Relaxed surfaces of NbAl12 (R-3)

Miller indices refer to the conventional cell with roughly a = 10.2 Å, c = 6.9 Å. A slab's termination, or an adsorbate's site, needn't be the most stable one. Unless it was free, the lattice is the bulk crystal's, which may come from another functional.

A (0001) slab (48 Al and 4 Nb atoms), relaxed in RPBE:
52
Lattice="10.4553 0 0 5.2276 9.0545 0 0 0 21.8712" pbc="T T F"
Al 11.241 2.738 7.331
Al 7.206 7.005 7.331
Al 12.919 8.366 7.331
Al 9.223 4.946 7.362
Al 12.015 5.514 7.362
Al 10.127 7.648 7.362
Nb 0 0 7.542
Al 2.802 0.647 7.47
Al 5.589 1.407 7.46
Al 8.494 2.103 7.47
Al 3.652 3.51 7.46
Al 6.442 4.137 7.46
Al 4.386 6.304 7.47
Al 12.368 3.943 9.721
Al 7.686 5.426 9.721
Al 11.311 8.74 9.721
Al 8.829 0.404 9.773
Al 1.163 1.206 9.773
Al 4.046 1.858 9.793
Al 6.824 2.575 9.793
Al 9.584 3.328 9.821
Al 4.814 4.622 9.793
Nb 10.455 6.036 9.792
Al 13.236 6.636 9.821
Al 5.69 7.444 9.773
Al 8.546 8.145 9.821
Al 7.137 0.909 12.05
Al 9.993 1.61 12.098
Al 2.446 2.419 12.05
Nb 5.228 3.018 12.079
Al 10.869 4.432 12.078
Al 6.099 5.726 12.05
Al 8.859 6.48 12.078
Al 11.637 7.197 12.078
Al 14.52 7.849 12.098
Al 6.854 8.65 12.098
Al 4.372 0.315 12.15
Al 7.997 3.628 12.15
Al 3.314 5.111 12.15
Nb 0 0 14.329
Al 11.296 2.75 14.402
Al 9.241 4.918 14.411
Al 12.031 5.544 14.411
Al 7.189 6.951 14.402
Al 10.094 7.647 14.411
Al 12.881 8.408 14.402
Al 2.764 0.689 14.54
Al 5.556 1.406 14.509
Al 8.476 2.049 14.54
Al 3.668 3.54 14.509
Al 6.46 4.108 14.509
Al 4.442 6.316 14.54

A (0001) slab with N added as an adsorbate (48 Al, 1 N and 4 Nb atoms), relaxed in RPBE with the first 26 atoms held:
53
Lattice="10.4553 0 0 5.2276 9.0545 0 0 0 21.8712" pbc="T T F"
Al 11.241 2.738 6.081
Al 9.223 4.946 6.112
Al 12.015 5.514 6.112
Al 7.206 7.005 6.081
Al 10.127 7.648 6.112
Al 12.919 8.366 6.081
Al 2.802 0.647 6.22
Al 5.589 1.407 6.21
Al 8.494 2.103 6.22
Al 3.652 3.51 6.21
Al 6.442 4.137 6.21
Al 4.386 6.304 6.22
Nb 0 0 6.292
Al 8.829 0.404 8.523
Al 1.163 1.206 8.523
Al 4.046 1.858 8.543
Al 6.824 2.575 8.543
Al 12.368 3.943 8.471
Al 4.814 4.622 8.543
Al 7.686 5.426 8.471
Nb 10.455 6.036 8.542
Al 5.69 7.444 8.523
Al 11.311 8.74 8.471
Al 9.584 3.328 8.571
Al 13.236 6.636 8.571
Al 8.546 8.145 8.571
Al 7.111 0.915 10.802
Al 9.97 1.565 10.843
Al 2.451 2.429 10.803
Nb 5.241 3.08 10.833
Al 10.896 4.425 10.839
Al 6.09 5.772 10.831
Al 11.654 7.163 10.844
Al 4.355 0.33 10.913
Al 8.025 3.615 10.892
Al 3.287 5.104 10.871
Al 8.875 6.483 10.859
Al 14.488 7.826 10.865
Al 6.857 8.647 10.874
Al 11.255 2.616 13.103
Al 12.811 8.487 13.135
Nb 5.186 8.974 13.079
Al 3.613 3.395 13.2
Al 6.591 4.049 13.212
Al 9.278 4.878 13.178
Al 11.945 5.571 13.228
Al 7.173 6.908 13.239
Al 10.062 7.659 13.198
Al 2.718 0.673 13.307
Al 5.536 1.417 13.252
Al 8.514 2.025 13.305
Al 4.402 6.445 13.555
N 3.183 5.1 13.847

A (0001) slab with N added as an adsorbate (48 Al, 1 N and 4 Nb atoms), relaxed in RPBE with the first 26 atoms held:
53
Lattice="10.4553 0 0 5.2276 9.0545 0 0 0 21.8712" pbc="T T F"
Al 11.241 2.738 6.081
Al 9.223 4.946 6.112
Al 12.015 5.514 6.112
Al 7.206 7.005 6.081
Al 10.127 7.648 6.112
Al 12.919 8.366 6.081
Al 2.802 0.647 6.22
Al 5.589 1.407 6.21
Al 8.494 2.103 6.22
Al 3.652 3.51 6.21
Al 6.442 4.137 6.21
Al 4.386 6.304 6.22
Nb 0 0 6.292
Al 8.829 0.404 8.523
Al 1.163 1.206 8.523
Al 4.046 1.858 8.543
Al 6.824 2.575 8.543
Al 12.368 3.943 8.471
Al 4.814 4.622 8.543
Al 7.686 5.426 8.471
Nb 10.455 6.036 8.542
Al 5.69 7.444 8.523
Al 11.311 8.74 8.471
Al 9.584 3.328 8.571
Al 13.236 6.636 8.571
Al 8.546 8.145 8.571
Al 7.103 0.928 10.823
Nb 5.085 2.975 10.845
Al 6.082 5.693 10.788
Al 8.847 6.433 10.804
Al 6.903 8.593 10.818
Al 4.427 0.24 10.878
Al 9.979 1.675 10.872
Al 2.34 2.361 10.857
Al 7.926 3.604 10.895
Al 10.86 4.473 10.866
Al 11.687 7.181 10.85
Al 14.574 7.932 10.857
Al 3.322 5.168 10.956
Nb 0.198 0.132 13.046
Al 9.231 4.95 13.145
Al 7.282 6.973 13.105
Al 6.483 4.159 13.236
Al 4.562 6.489 13.247
Al 10.203 7.65 13.202
Al 13.039 8.494 13.193
Al 2.953 0.662 13.265
Al 5.676 1.452 13.27
Al 8.577 2.121 13.292
Al 3.803 3.658 13.328
Al 12.174 5.669 13.313
Al 11.334 2.786 13.5
N 12.585 4.012 14.068

A (0001) slab with N added as an adsorbate (48 Al, 1 N and 4 Nb atoms), relaxed in RPBE with the first 26 atoms held:
53
Lattice="10.4553 0 0 5.2276 9.0545 0 0 0 21.8712" pbc="T T F"
Al 11.241 2.738 6.081
Al 9.223 4.946 6.112
Al 12.015 5.514 6.112
Al 7.206 7.005 6.081
Al 10.127 7.648 6.112
Al 12.919 8.366 6.081
Al 2.802 0.647 6.22
Al 5.589 1.407 6.21
Al 8.494 2.103 6.22
Al 3.652 3.51 6.21
Al 6.442 4.137 6.21
Al 4.386 6.304 6.22
Nb 0 0 6.292
Al 8.829 0.404 8.523
Al 1.163 1.206 8.523
Al 4.046 1.858 8.543
Al 6.824 2.575 8.543
Al 12.368 3.943 8.471
Al 4.814 4.622 8.543
Al 7.686 5.426 8.471
Nb 10.455 6.036 8.542
Al 5.69 7.444 8.523
Al 11.311 8.74 8.471
Al 9.584 3.328 8.571
Al 13.236 6.636 8.571
Al 8.546 8.145 8.571
Al 7.16 0.904 10.817
Al 2.443 2.427 10.794
Nb 5.223 2.969 10.811
Al 10.889 4.436 10.819
Al 6.115 5.715 10.819
Al 11.707 7.185 10.81
Al 6.842 8.668 10.843
Al 4.392 0.313 10.899
Al 9.995 1.64 10.853
Al 7.972 3.65 10.881
Al 3.374 5.105 10.893
Al 14.54 7.875 10.862
Al 8.852 6.52 10.965
Nb 10.466 0.096 13.093
Al 9.252 4.719 13.13
Al 12.185 5.558 13.141
N 8.918 6.58 13.051
Al 10.318 7.841 13.099
Al 5.563 1.456 13.248
Al 11.263 2.842 13.179
Al 3.672 3.554 13.22
Al 6.382 4.12 13.223
Al 7.085 7.091 13.155
Al 12.968 8.437 13.219
Al 2.742 0.845 13.282
Al 8.431 2.077 13.338
Al 4.507 6.375 13.256
